Relaxed structures: Fm-3m Al(100) on Pm-3m KZnF3(100)

2 cells of Al(100) on 1 of KZnF3(100), with [010] along [010]; the film is strained by +1.4% and +1.4% in the plane and −1.4% along its normal. The learned potential PET-MAD placed the film on the substrate, for up to three pairs of terminations. DFT then relaxed up to 6 Å on each side of the interface, with the rest of the substrate held and the rest of the film rigid, and the same atoms of each slab alone.

The interface (12 Al, 15 F, 5 K and 5 Zn atoms), relaxed in r2SCAN+rVV10:
37
Lattice="4.0344 0 0 0 4.0344 0 0 0 43.2" pbc="T T F"
F 2.012 2.016 6.568
K 4.032 4.032 6.736
F 2.014 0 8.604
Zn 2.014 2.017 8.561
F 4.032 2.014 8.604
F 2.016 2.016 10.59
K 4.033 4.03 10.626
F 2.017 0 12.606
F 0 2.017 12.606
Zn 2.017 2.017 12.606
K 0 0 14.623
F 2.017 2.017 14.623
F 2.017 0 16.64
F 0 2.017 16.64
Zn 2.017 2.017 16.64
K 0 0 18.658
F 2.017 2.017 18.658
F 0.002 2.016 20.655
Zn 2.019 2.016 20.673
F 2.02 4.034 20.656
K 0.006 0 22.601
F 2.021 2.017 22.689
F 0.005 2.014 24.52
F 2.025 4.033 24.509
Zn 2.023 2.016 24.751
Al 0.009 2.014 26.721
Al 2.026 4.031 26.725
Al 0.01 4.031 28.686
Al 2.027 2.014 28.765
Al 0.01 2.014 30.719
Al 2.028 4.031 30.719
Al 2.028 2.013 32.813
Al 0.011 4.031 32.813
Al 0.012 2.013 34.803
Al 2.029 4.03 34.803
Al 2.03 2.011 36.81
Al 0.012 4.029 36.81

The slab of Pm-3m KZnF3(100) alone (15 F, 5 K and 5 Zn atoms), relaxed in r2SCAN+rVV10:
25
Lattice="4.0344 0 0 0 4.0344 0 0 0 32" pbc="T T F"
F 2.012 2.016 6.917
K 4.032 4.032 7.085
Zn 2.014 2.017 8.91
F 2.014 0 8.953
F 4.032 2.014 8.953
F 2.016 2.016 10.94
K 4.033 4.03 10.976
F 2.017 0 12.955
F 0 2.017 12.955
Zn 2.017 2.017 12.955
K 0 0 14.973
F 2.017 2.017 14.973
F 2.017 0 16.99
F 0 2.017 16.99
Zn 2.017 2.017 16.99
K 0 0 19.007
F 2.017 2.017 19.007
F 2.018 0 21.028
F 0.001 2.018 21.027
Zn 2.018 2.018 21.013
F 2.019 2.018 23.029
K 0.004 4.033 23.091
Zn 2.021 2.017 25.007
F 2.021 0 25.088
F 0.003 2.017 25.088

The strained slab of Fm-3m Al(100) alone (12 Al atoms), relaxed in r2SCAN+rVV10:
12
Lattice="4.0344 0 0 0 4.0344 0 0 0 23.04" pbc="T T F"
Al 0.021 2.012 6.434
Al 2.038 4.029 6.434
Al 2.038 2.012 8.433
Al 0.021 4.029 8.434
Al 0.02 2.012 10.421
Al 2.037 4.029 10.421
Al 2.037 2.012 12.516
Al 0.02 4.029 12.516
Al 0.021 2.011 14.506
Al 2.038 4.028 14.506
Al 2.038 2.01 16.513
Al 0.021 4.027 16.513

The interface (12 Al, 15 F, 5 K and 5 Zn atoms), relaxed in r2SCAN+rVV10:
37
Lattice="4.0344 0 0 0 4.0344 0 0 0 44.8" pbc="T T F"
Zn 2.01 2.018 7.042
F 4.028 2.02 6.977
F 2.008 4.033 6.974
F 2.013 2.017 9.029
K 4.029 4.034 8.961
F 2.013 0.002 11.04
Zn 2.013 2.019 11.044
F 4.03 2.017 11.039
K 0 0 13.054
F 2.017 2.017 13.054
F 2.017 0 15.071
F 0 2.017 15.071
Zn 2.017 2.017 15.071
K 0 0 17.088
F 2.017 2.017 17.088
F 2.017 0 19.106
F 0 2.017 19.106
Zn 2.017 2.017 19.106
K 0.001 0 21.081
F 2.018 2.018 21.104
F 2.018 0.001 23.068
F 0.001 2.019 23.068
Zn 2.018 2.019 23.128
K 0.001 0.001 24.906
F 2.018 2.019 25.117
Al 2.029 2.029 28.171
Al 0.011 0.012 28.327
Al 2.029 0.012 30.251
Al 0.011 2.029 30.251
Al 0.011 0.012 32.241
Al 2.029 2.03 32.228
Al 2.029 0.013 34.326
Al 0.011 2.03 34.326
Al 0.012 0.012 36.316
Al 2.03 2.029 36.316
Al 2.03 0.011 38.323
Al 0.013 2.028 38.323

The slab of Pm-3m KZnF3(100) alone (15 F, 5 K and 5 Zn atoms), relaxed in r2SCAN+rVV10:
25
Lattice="4.0344 0 0 0 4.0344 0 0 0 32" pbc="T T F"
F 4.028 2.02 6.918
F 2.008 4.033 6.916
Zn 2.01 2.018 6.984
K 4.029 4.034 8.903
F 2.013 2.017 8.971
F 2.013 0.002 10.982
Zn 2.013 2.019 10.985
F 4.03 2.017 10.98
K 0 0 12.996
F 2.017 2.017 12.996
F 2.017 0 15.013
F 0 2.017 15.013
Zn 2.017 2.017 15.013
K 0 0 17.03
F 2.017 2.017 17.03
F 2.017 0 19.047
F 0 2.017 19.047
Zn 2.017 2.017 19.047
K 0.003 4.033 21.03
F 2.02 2.016 21.064
F 0.004 2.015 23.049
F 2.02 0.001 23.05
Zn 2.021 2.018 23.095
K 0.005 4.033 24.917
F 2.023 2.018 25.084
